Relaxed structures from a DFT study of interstitial H next to interstitial H in Al2O3 (R-3c)

They can include metastable forms, forms that only their symmetry keeps from distorting, and reference structures, such as a clean host or a free molecule. Many lattices were held, and may come from another functional. Learned potentials proposed many of the starting structures, and made any amorphous part.

A supercell with the defect (76 Al, 2 H and 114 O atoms, charge -1, net moment 1 μB), relaxed in HSE06:
192
Lattice="4.7596 10.9917 -4.3321 7.1393 -9.6178 -4.3321 -11.8989 -1.374 -4.3321" pbc="T T T"
Al 0.019 -0.007 -11.072
Al 0.003 -2.752 -10.588
Al -2.352 1.353 -10.605
Al 2.381 1.377 -10.59
O -3.099 -2.87 -9.753
O 4.029 1.26 -9.751
O 1.647 2.859 -9.751
O -3.11 -5.385 -9.747
O -0.92 -4.125 -9.745
O 1.654 -2.859 -9.746
O -0.722 -1.268 -9.742
O 4.031 -1.263 -9.747
O -3.3 -0.009 -9.748
O 1.466 -0.005 -9.749
O 6.216 -0.003 -9.748
O -0.709 1.251 -9.748
O -2.959 2.86 -9.704
O -0.885 4.147 -9.743
O -3.102 5.391 -9.747
Al -4.753 2.745 -9.185
Al -4.758 -5.498 -8.903
Al 0.012 -5.499 -8.902
Al -2.378 -1.381 -8.91
Al 2.382 -1.38 -8.904
Al 7.138 -1.376 -8.903
Al 0 2.751 -8.905
Al 4.758 2.755 -8.922
Al -2.379 6.869 -8.903
Al -4.759 -8.246 -8.425
Al -2.371 -4.125 -8.425
Al 2.383 -4.135 -8.426
Al -4.768 0.001 -8.412
Al 0 -0.003 -8.426
Al 4.758 -0.001 -8.425
Al 9.522 0.002 -8.424
Al -2.379 4.117 -8.407
Al 2.381 4.119 -8.423
Al -4.759 8.246 -8.426
Al 7.138 4.122 -8.147
O -3.829 -9.617 -7.582
O -6.402 -8.359 -7.583
O -1.65 -8.355 -7.583
O -4.023 -6.759 -7.587
O 0.73 -6.753 -7.561
O -6.197 -5.485 -7.582
O -1.455 -5.493 -7.582
O 3.301 -5.502 -7.569
O -4.021 -4.235 -7.58
O 0.733 -4.233 -7.584
O 5.488 -4.238 -7.583
O -6.414 -2.64 -7.577
O -1.64 -2.641 -7.582
O 3.107 -2.639 -7.585
O 7.867 -2.647 -7.581
O -3.819 -1.417 -7.605
O 0.923 -1.375 -7.582
O 5.679 -1.381 -7.587
O 10.439 -1.371 -7.578
O -6.464 -0.128 -7.59
O -1.651 -0.115 -7.58
O 3.106 -0.12 -7.584
O 7.869 -0.135 -7.581
O -3.996 1.522 -7.64
O 0.725 1.479 -7.581
O 5.482 1.48 -7.582
O 10.289 1.468 -7.586
O 8.13 2.618 -7.633
O -6.229 2.742 -7.597
O 3.267 2.722 -7.587
O -1.431 2.757 -7.564
O -4.03 4.037 -7.598
O 0.735 4.012 -7.576
O 5.342 4.016 -7.631
O -6.425 5.625 -7.563
O -1.649 5.61 -7.577
O 3.089 5.619 -7.58
O -3.836 6.875 -7.58
O 0.914 6.874 -7.579
O -6.403 8.131 -7.58
O -1.653 8.128 -7.574
O -4.029 9.731 -7.582
Al -7.106 -6.858 -6.726
Al -2.375 -6.868 -6.741
Al -4.763 -2.759 -6.736
Al 0.007 -2.753 -6.74
Al 4.758 -2.753 -6.742
Al 9.522 -2.748 -6.739
Al 7.134 1.339 -6.727
Al -7.146 1.387 -6.742
Al -2.375 1.385 -6.746
Al 2.364 1.361 -6.74
Al -4.76 5.496 -6.745
Al -0.001 5.494 -6.737
Al 4.733 5.517 -6.724
Al -2.378 9.619 -6.74
Al 2.38 -6.869 -6.647
H -4.75 0.029 -6.504
H 7.139 4.12 -6.5
Al -4.76 2.766 -6.351
Al -4.743 -5.489 -6.257
Al 4.753 -5.5 -6.25
Al -7.152 -1.375 -6.258
Al -2.369 -1.381 -6.26
Al 2.38 -1.376 -6.259
Al 7.143 -1.394 -6.257
Al 4.726 2.735 -6.272
Al -9.523 2.75 -6.256
Al 0.001 2.751 -6.255
Al -2.381 6.868 -6.255
Al 2.362 6.876 -6.257
Al 7.145 6.902 -6.271
Al 2.38 -9.61 -6.248
Al 0.008 -5.5 -6.249
O 4.045 -9.746 -5.433
O 1.651 -8.145 -5.394
O 6.414 -8.132 -5.419
O -0.944 -6.874 -5.432
O 3.849 -6.864 -5.397
O -3.103 -5.602 -5.416
O 1.641 -5.602 -5.393
O 6.413 -5.608 -5.416
O -5.485 -4.012 -5.413
O -0.729 -4.009 -5.415
O 4.038 -3.99 -5.433
O 6.22 -2.755 -5.416
O -8.065 -2.744 -5.409
O -3.303 -2.747 -5.416
O 1.458 -2.747 -5.419
O -10.249 -1.476 -5.415
O -5.512 -1.514 -5.388
O -0.724 -1.489 -5.417
O 4.031 -1.483 -5.421
O -7.869 0.117 -5.413
O -3.069 0.105 -5.387
O 1.64 0.106 -5.418
O 6.414 0.068 -5.412
O -10.443 1.374 -5.416
O -5.696 1.42 -5.401
O -0.917 1.378 -5.413
O 3.812 1.36 -5.422
O 6.332 2.512 -5.366
O -7.879 2.643 -5.41
O -3.113 2.633 -5.431
O 1.645 2.636 -5.409
O -5.486 4.237 -5.427
O -0.732 4.235 -5.412
O 4.024 4.235 -5.413
O -3.3 5.497 -5.41
O 1.45 5.494 -5.414
O 6.152 5.622 -5.363
O -0.73 6.757 -5.414
O 3.991 6.774 -5.411
O 1.643 8.356 -5.417
O 6.408 8.377 -5.416
O 3.84 9.613 -5.418
Al 4.753 -8.248 -4.59
Al -2.38 -4.12 -4.571
Al 2.388 -4.126 -4.589
Al -9.515 0.005 -4.572
Al -4.762 0.014 -4.564
Al -0.007 0.002 -4.572
Al 4.755 -0.003 -4.58
Al -2.39 4.113 -4.571
Al 2.379 4.124 -4.57
Al 4.756 8.241 -4.573
Al -4.764 -2.746 -4.087
Al 0.001 -2.748 -4.093
Al 4.756 -2.748 -4.091
Al -7.134 1.389 -4.086
Al -2.386 1.379 -4.088
Al 2.375 1.375 -4.094
Al -0.006 5.491 -4.092
Al 4.767 5.5 -4.074
O 3.187 -5.262 -3.3
O -1.657 -2.854 -3.256
O 3.103 -2.818 -3.254
O -4.035 -1.261 -3.251
O 0.721 -1.259 -3.25
O -6.219 0.003 -3.251
O -1.65 2.859 -3.252
O 0.921 -4.115 -3.249
O -1.454 0.003 -3.247
O 3.287 0 -3.249
O -4.032 1.265 -3.235
O 0.727 1.263 -3.249
O 3.099 2.862 -3.248
O 0.919 4.122 -3.248
O 3.105 5.385 -3.246
Al -2.383 -1.371 -2.41
Al 2.371 -1.36 -2.407
Al -0.002 2.748 -2.407
Al -0.003 -0.001 -1.925
